Relaxed crystal structures

Pr2Co2Al (C2/c), relaxed in PBE:
{"group": "C2/c", "cell": {"a": 9.638, "b": 5.67, "c": 7.666, "beta": 103.38}, "sites": [["Pr", "8f", 0.1459, 0.1435, 0.1461], ["Co", "8f", 0.1433, 0.3575, 0.5049], ["Al", "4e", 0, 0.6155, 0.25]]}

Co3Al3Si4 (Im-3m), relaxed in PBE:
{"group": "Im-3m", "cell": {"a": 8.107}, "sites": [["Co", "12e", 0.3351, 0, 0], ["Al", "12d", 0.25, 0, 0.5], ["Si", "16f", 0.1612, 0.1612, 0.1612]]}

ScCoAl (Cmcm), relaxed in PBE:
{"group": "Cmcm", "cell": {"a": 5.223, "b": 8.569, "c": 8.25}, "sites": [["Sc", "8f", 0, 0.3397, 0.0687], ["Al", "4a", 0, 0, 0], ["Al", "4c", 0, 0.8113, 0.25], ["Co", "8g", 0.2468, 0.074, 0.25]]}

Li2CoAl2 (I4/mmm), relaxed in PBE:
{"group": "I4/mmm", "cell": {"a": 2.87, "c": 17.583}, "sites": [["Co", "2a", 0, 0, 0], ["Al", "4e", 0, 0, 0.4193], ["Li", "4e", 0, 0, 0.1898]]}

Li3CoAl (P4mm), relaxed in PBE:
{"group": "P4mm", "cell": {"a": 2.869, "c": 18.966}, "sites": [["Al", "1a", 0, 0, 0], ["Co", "1b", 0.5, 0.5, 0.0724], ["Al", "1a", 0, 0, 0.1526], ["Co", "1b", 0.5, 0.5, 0.2221], ["Li", "1a", 0, 0, 0.3015], ["Li", "1b", 0.5, 0.5, 0.4126], ["Li", "1a", 0, 0, 0.5346], ["Li", "1b", 0.5, 0.5, 0.66], ["Li", "1a", 0, 0, 0.7824], ["Li", "1b", 0.5, 0.5, 0.8993]]}

Li5Co2Al3 (P4/mmm), relaxed in PBE:
{"group": "P4/mmm", "cell": {"a": 2.849, "c": 18.83}, "sites": [["Al", "1a", 0, 0, 0], ["Co", "2h", 0.5, 0.5, 0.0776], ["Al", "2g", 0, 0, 0.1535], ["Li", "2h", 0.5, 0.5, 0.2568], ["Li", "2g", 0, 0, 0.3768], ["Li", "1d", 0.5, 0.5, 0.5]]}

Li3CoAl (P4mm), relaxed in PBE:
{"group": "P4mm", "cell": {"a": 2.873, "c": 38.531}, "sites": [["Al", "1a", 0, 0, 0], ["Co", "1b", 0.5, 0.5, 0.0365], ["Al", "1a", 0, 0, 0.0737], ["Co", "1b", 0.5, 0.5, 0.1107], ["Al", "1a", 0, 0, 0.148], ["Co", "1b", 0.5, 0.5, 0.184], ["Al", "1a", 0, 0, 0.2227], ["Co", "1b", 0.5, 0.5, 0.2567], ["Li", "1a", 0, 0, 0.2957], ["Li", "1b", 0.5, 0.5, 0.35], ["Li", "1a", 0, 0, 0.41], ["Li", "1b", 0.5, 0.5, 0.471], ["Li", "1a", 0, 0, 0.5317], ["Li", "1b", 0.5, 0.5, 0.5919], ["Li", "1a", 0, 0, 0.652], ["Li", "1b", 0.5, 0.5, 0.7126], ["Li", "1a", 0, 0, 0.773], ["Li", "1b", 0.5, 0.5, 0.8341], ["Li", "1a", 0, 0, 0.8938], ["Li", "1b", 0.5, 0.5, 0.9508]]}

MgCoAl2 (Cmcm), relaxed in PBE:
{"group": "Cmcm", "cell": {"a": 3.797, "b": 9.242, "c": 7.192}, "sites": [["Mg", "4c", 0, 0.4455, 0.25], ["Co", "4c", 0, 0.7322, 0.25], ["Al", "8f", 0, 0.1535, 0.0595]]}
